Relaxed crystal structures

MoO3 (Pbcn), relaxed in HSEsol:
{"group": "Pbcn", "cell": {"a": 7.196, "b": 7.839, "c": 7.629}, "sites": [["Mo", "8d", 0.2496, 0.212, 0.0397], ["O", "8d", 0.0012, 0.2728, 0.474], ["O", "8d", 0.2228, 0.2585, 0.7615], ["O", "8d", 0.2241, 0.0031, 0.5203]]}

MoO3 (P63cm), relaxed in r2SCAN+U:
{"group": "P6_3cm", "cell": {"a": 7.401, "c": 7.722}, "sites": [["Mo", "6c", 0.4616, 0, 0.286], ["O", "6c", 0.4952, 0, 0.5092], ["O", "12d", 0.4241, 0.2157, 0.2576]]}
